Relaxed point defects in Sr2SiGe (Amm2)

Each is one defect in a periodic cell, named by the atoms that it adds and removes. Nearby atoms may have rearranged, and its site needn't be the most stable one. Unless it was free, the lattice is the bulk crystal's, which may come from another functional.

One Sr vacancy (Ge12Si12Sr23), relaxed in r2SCAN+rVV10:
47
Lattice="0 0 11.2962 -8.2048 -7.2156 5.6481 16.4096 0 -22.5924" pbc="T T T"
Si 12.302 -2.433 -16.175
Sr 14.448 0 -15.549
Sr 10.183 -4.894 -15.341
Sr 12.314 -2.405 -12.87
Sr 8.205 -2.388 -12.84
Ge 14.345 0 -12.17
Ge 6.145 -4.758 -12.039
Ge 10.265 -4.758 -12.039
Ge 10.26 0 -12.035
Si 12.336 0 -10.575
Si 8.205 -4.724 -10.548
Si 8.205 0 -10.526
Sr 6.138 -2.385 -9.728
Sr 10.272 -2.385 -9.728
Sr 4.109 -4.81 -7.222
Sr 8.205 -4.794 -7.249
Sr 8.205 0 -7.182
Sr 12.367 0 -7.197
Ge 6.147 -2.409 -6.387
Ge 10.263 -2.409 -6.387
Si 4.108 -2.433 -4.879
Si 8.205 -2.42 -4.879
Sr 2.067 -4.831 -4.08
Sr 6.131 0 -4.084
Sr 10.279 0 -4.084
Sr 6.226 -4.894 -4.044
Sr 0 -2.421 -1.601
Sr 4.096 -2.405 -1.574
Ge 2.065 0 -0.873
Ge -2.058 -4.806 -0.739
Ge 2.058 -4.806 -0.739
Ge 6.149 0 -0.738
Si 0 0 0.584
Si 4.074 0 0.722
Si 0 -4.796 0.769
Si 4.097 -4.783 0.769
Sr -1.978 -2.322 1.604
Sr 1.978 -2.322 1.604
Sr -4.109 -4.81 4.074
Sr 0 -4.828 4.104
Sr 4.043 0 4.1
Ge -2.06 -2.458 4.906
Ge 2.06 -2.458 4.906
Si 0 -2.492 6.396
Sr 1.962 0 7.043
Sr -2.067 -4.831 7.216
Si -4.097 -4.783 12.066

One Ge vacancy (Ge11Si12Sr24), relaxed in r2SCAN+rVV10:
47
Lattice="0 0 11.2962 -8.2048 -7.2156 5.6481 16.4096 0 -22.5924" pbc="T T T"
Si 16.306 0 -21.908
Sr 16.372 0 -18.535
Si 12.296 -2.424 -16.173
Sr 10.256 -4.932 -15.452
Sr 14.329 0 -15.389
Sr 8.228 -2.426 -12.863
Sr 12.284 -2.426 -12.863
Ge 10.256 -4.832 -12.065
Ge 10.256 0 -12.051
Ge 14.258 0 -12.051
Ge 6.146 -4.812 -12.043
Si 8.263 0 -10.553
Si 12.249 0 -10.553
Si 8.209 -4.823 -10.531
Sr 6.161 -2.378 -9.74
Sr 10.256 -2.434 -9.712
Sr 4.08 -4.79 -7.215
Sr 8.127 -4.826 -7.199
Sr 8.216 0 -7.2
Sr 12.296 0 -7.2
Ge 10.256 -2.474 -6.409
Ge 6.161 -2.404 -6.395
Si 4.098 -2.392 -4.883
Si 8.216 -2.424 -4.877
Sr 2.051 -4.781 -4.064
Sr 6.146 -4.837 -4.092
Sr 6.183 0 -4.093
Sr 10.256 0 -4.089
Sr -0.078 -2.39 -1.551
Sr 4.18 -2.39 -1.551
Ge 2.051 -4.742 -0.761
Ge 6.255 0 -0.755
Ge -2.044 -4.812 -0.747
Si 4.206 0 0.685
Si 0.011 -4.792 0.772
Si 4.091 -4.792 0.772
Sr 2.051 -2.284 1.492
Sr -2.059 -2.378 1.556
Sr -4.025 -4.826 4.097
Sr 0.023 -4.79 4.081
Sr 4.14 0 4.058
Ge -2.059 -2.404 4.901
Ge 2.051 -2.383 4.88
Si 0.004 -2.392 6.413
Sr 2.051 0 7.146
Sr -2.044 -4.837 7.204
Si -4.106 -4.823 12.061

One Si vacancy (Ge12Si11Sr24), relaxed in r2SCAN+rVV10:
47
Lattice="0 0 11.2962 -8.2048 -7.2156 5.6481 16.4096 0 -22.5924" pbc="T T T"
Si 12.3 -2.402 -16.21
Sr 10.34 -4.81 -15.402
Sr 14.323 0 -15.36
Sr 8.205 -2.43 -12.891
Sr 12.305 -2.374 -12.862
Ge 6.157 -4.822 -12.074
Ge 10.252 -4.822 -12.074
Ge 10.203 0 -12.053
Ge 14.277 0 -11.964
Si 8.205 0 -10.559
Si 12.216 0 -10.56
Si 8.205 -4.831 -10.542
Sr 6.175 -2.425 -9.742
Sr 10.235 -2.425 -9.742
Sr 8.205 -4.927 -7.156
Sr 4.1 -4.842 -7.214
Sr 8.205 0 -7.222
Sr 12.281 0 -7.217
Ge 6.165 -2.421 -6.434
Ge 10.245 -2.421 -6.434
Si 8.205 -2.474 -4.901
Si 4.11 -2.402 -4.913
Sr 2.03 -4.791 -4.093
Sr 6.069 -4.81 -4.105
Sr 6.165 0 -4.11
Sr 10.244 0 -4.11
Sr 4.105 -2.374 -1.566
Sr 0 -2.288 -1.508
Ge -2.04 -4.794 -0.786
Ge 2.04 -4.794 -0.786
Ge 6.207 0 -0.756
Ge 2.132 0 -0.668
Si 4.095 -4.814 0.735
Si 0 -4.741 0.747
Si 4.194 0 0.736
Sr -2.136 -2.406 1.543
Sr 2.136 -2.406 1.543
Sr -4.1 -4.842 4.082
Sr 0 -4.786 4.053
Sr 0 0 4.148
Sr 4.129 0 4.079
Ge -2.047 -2.393 4.87
Ge 2.047 -2.393 4.87
Si 0 -2.385 6.403
Sr -2.03 -4.791 7.203
Sr 2.087 0 7.233
Si -4.095 -4.814 12.031
